Relaxed crystal structures

PbPdSi(P2O7)2 (P21/m), relaxed in r2SCAN+rVV10:
{"group": "P2_1/m", "cell": {"a": 4.557, "b": 17.128, "c": 6.418, "beta": 101.63}, "sites": [["Pb", "2e", 0.0857, 0.25, 0.8607], ["Pd", "2e", 0.6165, 0.25, 0.3561], ["Si", "2a", 0, 0, 0], ["P", "4f", 0.114, 0.1227, 0.3522], ["P", "4f", 0.4343, 0.0867, 0.777], ["O", "4f", 0.0759, 0.5674, 0.8042], ["O", "4f", 0.0746, 0.6699, 0.5208], ["O", "4f", 0.1562, 0.0761, 0.8739], ["O", "4f", 0.3061, 0.1716, 0.2321], ["O", "4f", 0.3265, 0.0715, 0.5259], ["O", "4f", 0.346, 0.5207, 0.1604], ["O", "4f", 0.4575, 0.6693, 0.1871]]}

Pb5SiO4(PO4)2 (P21/m), relaxed in r2SCAN+rVV10:
{"group": "P2_1/m", "cell": {"a": 9.753, "b": 7.229, "c": 9.769, "beta": 120.42}, "sites": [["Pb", "4f", 0.3382, 0.0015, 0.6601], ["Pb", "2e", 0.249, 0.25, 0.0096], ["Pb", "2e", 0.0048, 0.25, 0.2527], ["Pb", "2e", 0.7514, 0.25, 0.7578], ["Si", "2e", 0.3991, 0.25, 0.3793], ["P", "2e", 0.6225, 0.25, 0.0194], ["P", "2e", 0.9859, 0.25, 0.6045], ["O", "2e", 0.3076, 0.25, 0.4807], ["O", "2e", 0.5237, 0.25, 0.8358], ["O", "2e", 0.168, 0.25, 0.6866], ["O", "2e", 0.5923, 0.25, 0.4979], ["O", "2e", 0.5099, 0.25, 0.0883], ["O", "2e", 0.9107, 0.25, 0.4207], ["O", "4f", 0.3526, 0.0703, 0.2623], ["O", "4f", 0.7306, 0.0783, 0.0817], ["O", "4f", 0.9235, 0.0778, 0.6494]]}

Sn5SiO4(PO4)2 (P21), relaxed in r2SCAN+rVV10:
{"group": "P2_1", "cell": {"a": 9.659, "b": 7.405, "c": 9.716, "beta": 120.45}, "sites": [["Sn", "2a", 0.3386, 0.03, 0.6645], ["Sn", "2a", 0.3492, 0.4919, 0.651], ["Sn", "2a", 0.2553, 0.2938, 0.0244], ["Sn", "2a", -0.0197, 0.2909, 0.2385], ["Sn", "2a", 0.7712, 0.2913, 0.7499], ["Si", "2a", 0.4142, 0.2259, 0.3968], ["P", "2a", 0.6082, 0.2242, 0.0111], ["P", "2a", 0.9934, 0.2288, 0.5981], ["O", "2a", 0.325, 0.2522, 0.5011], ["O", "2a", 0.5146, 0.2436, 0.8265], ["O", "2a", 0.1779, 0.2399, 0.6855], ["O", "2a", 0.6083, 0.2122, 0.517], ["O", "2a", 0.4892, 0.2206, 0.0718], ["O", "2a", 0.9229, 0.2316, 0.4158], ["O", "2a", 0.3686, 0.0314, 0.3042], ["O", "2a", 0.3702, 0.3851, 0.2657], ["O", "2a", 0.7061, 0.0479, 0.0579], ["O", "2a", 0.7287, 0.3807, 0.091], ["O", "2a", 0.9399, 0.0494, 0.6402], ["O", "2a", 0.9209, 0.3851, 0.6461]]}

Sb2SiPO8Te(PO4) (P21/m), relaxed in r2SCAN+rVV10:
{"group": "P2_1/m", "cell": {"a": 5.121, "b": 6.706, "c": 13.845, "beta": 92.77}, "sites": [["Te", "2e", 0.2413, 0.25, 0.0887], ["Sb", "2e", 0.1696, 0.25, 0.3954], ["Sb", "2e", 0.1121, 0.25, 0.7254], ["Si", "2e", 0.6537, 0.25, 0.2456], ["P", "2e", 0.5874, 0.25, 0.5696], ["P", "2e", 0.5855, 0.25, 0.8975], ["O", "2e", 0.3401, 0.25, 0.2663], ["O", "2e", 0.2991, 0.25, 0.6014], ["O", "2e", 0.322, 0.25, 0.9525], ["O", "2e", 0.6018, 0.25, 0.123], ["O", "2e", 0.5532, 0.25, 0.4582], ["O", "2e", 0.4984, 0.25, 0.7918], ["O", "4f", 0.8223, 0.0611, 0.2782], ["O", "4f", 0.7452, 0.071, 0.608], ["O", "4f", 0.7508, 0.0657, 0.9265]]}

PbSn4SiO4(PO4)2 (Iba2), relaxed in r2SCAN+rVV10:
{"group": "Iba2", "cell": {"a": 9.528, "b": 9.679, "c": 13.887}, "sites": [["Pb", "4a", 0, 0, 0], ["Sn", "8c", 0.054, 0.2984, 0.148], ["Sn", "8c", 0.1846, 0.4413, 0.8383], ["Si", "4a", 0, 0, 0.2296], ["P", "8c", 0.2096, 0.2892, 0.4891], ["O", "8c", 0.0534, 0.3125, 0.5103], ["O", "8c", 0.066, 0.1181, 0.6573], ["O", "8c", 0.1134, 0.0829, 0.2941], ["O", "8c", 0.1973, 0.1602, 0.0738], ["O", "8c", 0.2403, 0.1334, 0.4745], ["O", "8c", 0.2465, 0.1346, 0.8966]]}

Sn5SiO4(PO4)2 (Iba2), relaxed in r2SCAN+rVV10:
{"group": "Iba2", "cell": {"a": 9.455, "b": 9.669, "c": 14.052}, "sites": [["Sn", "4a", 0, 0, 0], ["Sn", "8c", 0.0666, 0.2974, 0.1331], ["Sn", "8c", 0.1836, 0.4276, 0.8269], ["Si", "4a", 0, 0, 0.2131], ["P", "8c", 0.2011, 0.2996, 0.4742], ["O", "8c", 0.0462, 0.3249, 0.5006], ["O", "8c", 0.0621, 0.1173, 0.6375], ["O", "8c", 0.1171, 0.0839, 0.2725], ["O", "8c", 0.1991, 0.1508, 0.0557], ["O", "8c", 0.2312, 0.1436, 0.4596], ["O", "8c", 0.239, 0.3743, 0.3813]]}

PbSn4SiO4(PO4)2 (Cc), relaxed in r2SCAN+rVV10:
{"group": "Cc", "cell": {"a": 16.7, "b": 9.568, "c": 9.784, "beta": 124.64}, "sites": [["Pb", "4a", 0, 0.2485, 0], ["Sn", "4a", 0.1353, 0.4076, 0.6702], ["Sn", "4a", 0.1896, 0.0289, 0.652], ["Sn", "4a", 0.3445, 0.3091, 0.6494], ["Sn", "4a", 0.3557, 0.2473, 0.0584], ["Si", "4a", 0.2645, 0.2919, 0.27], ["P", "4a", 0.0289, 0.0263, 0.7648], ["P", "4a", 0.4906, 0.0217, 0.7761], ["O", "4a", 0.0045, 0.1832, 0.7237], ["O", "4a", 0.0084, 0.4955, 0.1383], ["O", "4a", 0.0433, 0.0067, 0.4322], ["O", "4a", 0.0824, 0.4756, 0.9448], ["O", "4a", 0.1229, 0.0127, 0.2805], ["O", "4a", 0.1902, 0.184, 0.1227], ["O", "4a", 0.2085, 0.4159, 0.2951], ["O", "4a", 0.3299, 0.2095, 0.4484], ["O", "4a", 0.342, 0.3488, 0.2302], ["O", "4a", 0.406, 0.0774, 0.2349], ["O", "4a", 0.4426, 0.4392, 0.6259], ["O", "4a", 0.4683, 0.1738, 0.7912]]}

Sn5SiO4(PO4)2 (Cc), relaxed in r2SCAN+rVV10:
{"group": "Cc", "cell": {"a": 16.636, "b": 9.657, "c": 9.77, "beta": 124.39}, "sites": [["Sn", "4a", 0.005, 0.7063, 0.015], ["Sn", "4a", 0.1591, 0.813, 0.8567], ["Sn", "4a", 0.8735, 0.4063, 0.8495], ["Sn", "4a", 0.8202, 0.0285, 0.858], ["Sn", "4a", 0.1464, 0.7512, 0.4498], ["P", "4a", 0.2429, 0.7945, 0.2454], ["Si", "4a", 0.0187, 0.5223, 0.7391], ["P", "4a", -0.0218, 0.0254, 0.7424], ["O", "4a", 0.0445, 0.6789, 0.7252], ["O", "4a", 1.0006, 0.5042, 0.8865], ["O", "4a", 0.9621, 0.011, 0.075], ["O", "4a", -0.0003, 0.8174, 0.2792], ["O", "4a", 0.0682, 0.948, 0.8832], ["O", "4a", 0.8839, 0.9875, 0.7279], ["O", "4a", 0.1005, 0.5929, 0.2693], ["O", "4a", 0.9219, 0.528, 0.0612], ["O", "4a", 0.1786, 0.7176, 0.0767], ["O", "4a", 0.1774, 0.8584, 0.2942], ["O", "4a", 0.7992, 0.5928, 0.7218], ["O", "4a", 0.8121, 0.8102, 0.8807]]}

PbSn4SiO4(PO4)2 (P21), relaxed in r2SCAN+rVV10:
{"group": "P2_1", "cell": {"a": 9.651, "b": 7.323, "c": 9.736, "beta": 120.2}, "sites": [["Sn", "2a", 0.3369, 0.03, 0.6705], ["Sn", "2a", 0.3259, 0.5045, 0.6271], ["Sn", "2a", 0.258, 0.2869, 0.0234], ["Pb", "2a", -0.0123, 0.2596, 0.2338], ["Sn", "2a", 0.7647, 0.28, 0.7532], ["Si", "2a", 0.4082, 0.2221, 0.3938], ["P", "2a", 0.6091, 0.2265, 0.0093], ["P", "2a", 0.9891, 0.2327, 0.6038], ["O", "2a", 0.3158, 0.2538, 0.495], ["O", "2a", 0.5147, 0.2345, 0.8252], ["O", "2a", 0.1735, 0.2318, 0.6925], ["O", "2a", 0.6021, 0.2026, 0.5168], ["O", "2a", 0.491, 0.2223, 0.0716], ["O", "2a", 0.9212, 0.2461, 0.4235], ["O", "2a", 0.3563, 0.0292, 0.299], ["O", "2a", 0.3676, 0.3829, 0.2641], ["O", "2a", 0.7152, 0.0519, 0.0632], ["O", "2a", 0.7245, 0.3885, 0.0822], ["O", "2a", 0.9194, 0.0545, 0.6324], ["O", "2a", 0.9255, 0.3931, 0.6602]]}

Tl4Sn2SiO3(PO4)2 (P21), relaxed in r2SCAN+rVV10:
{"group": "P2_1", "cell": {"a": 14.851, "b": 4.877, "c": 10.103, "beta": 76.48}, "sites": [["Tl", "2a", 0.3893, 0.946, 0.8813], ["Tl", "2a", 0.7989, 0.96, 0.115], ["Tl", "2a", 0.4503, 0.9557, 0.2615], ["Tl", "2a", 0.3797, 0.4272, 0.5219], ["Sn", "2a", 0.1795, 0.9679, 0.2461], ["Sn", "2a", -0.0853, 0.9568, 0.4278], ["Si", "2a", 0.0244, 0.0336, 0.0761], ["P", "2a", 0.3319, 0.4917, 0.1457], ["P", "2a", 0.7673, 0.4387, 0.407], ["O", "2a", 0.0164, 0.356, 0.0344], ["O", "2a", 0.132, 0.9639, 0.0674], ["O", "2a", 0.9552, 0.984, 0.2218], ["O", "2a", 0.2345, 0.3614, 0.1825], ["O", "2a", 0.3138, 0.8117, 0.1395], ["O", "2a", 0.7814, 0.1178, 0.4072], ["O", "2a", 0.864, 0.5606, 0.4003], ["O", "2a", 0.3887, 0.4038, 0.0063], ["O", "2a", 0.7282, 0.5243, 0.2864], ["O", "2a", 0.385, 0.4443, 0.257], ["O", "2a", 0.6983, 0.5172, 0.5413]]}

Tl4Sn2SiO3(PO4)2 (P21), relaxed in r2SCAN+rVV10:
{"group": "P2_1", "cell": {"a": 15.87, "b": 4.87, "c": 9.643, "beta": 105.78}, "sites": [["Tl", "2a", 0.3874, 0.9326, 0.1657], ["Tl", "2a", 0.8104, 0.9576, 0.9561], ["Tl", "2a", 0.4432, 0.946, 0.6127], ["Tl", "2a", 0.3658, 0.4267, 0.8188], ["Sn", "2a", 0.1794, 0.9624, 0.3903], ["Sn", "2a", 0.9129, 0.9515, 0.3722], ["Si", "2a", 0.0254, 0.0485, 0.099], ["P", "2a", 0.3213, 0.4891, 0.3888], ["P", "2a", 0.7723, 0.4384, 0.2228], ["O", "2a", 0.0141, 0.3705, 0.0482], ["O", "2a", 0.1287, 0.9876, 0.1668], ["O", "2a", 0.9663, 0.9938, 0.2065], ["O", "2a", 0.2308, 0.3655, 0.3822], ["O", "2a", 0.3054, 0.8096, 0.3694], ["O", "2a", 0.7875, 0.1197, 0.241], ["O", "2a", 0.8631, 0.5701, 0.281], ["O", "2a", 0.3563, 0.3914, 0.2643], ["O", "2a", 0.7317, 0.5109, 0.0641], ["O", "2a", 0.388, 0.4411, 0.5356], ["O", "2a", 0.7082, 0.5241, 0.3104]]}

Pb2Bi2SiO4(PO4)2 (I212121), relaxed in r2SCAN+rVV10:
{"group": "I2_12_12_1", "cell": {"a": 10.314, "b": 10.325, "c": 10.379}, "sites": [["Bi", "8d", 0.0759, 0.074, 0.0855], ["Pb", "8d", 0.3211, 0.3252, 0.3316], ["P", "4a", 0.3691, 0, 0.25], ["P", "4b", 0.25, 0.3682, 0], ["Si", "4c", 0, 0.25, 0.3738], ["O", "8d", 0.055, 0.129, 0.2833], ["O", "8d", 0.2814, 0.0501, 0.1362], ["O", "8d", 0.1396, 0.2815, 0.0597], ["O", "8d", 0.3845, 0.3107, 0.543], ["O", "8d", 0.5506, 0.3896, 0.3038], ["O", "8d", 0.3128, 0.5509, 0.3949]]}
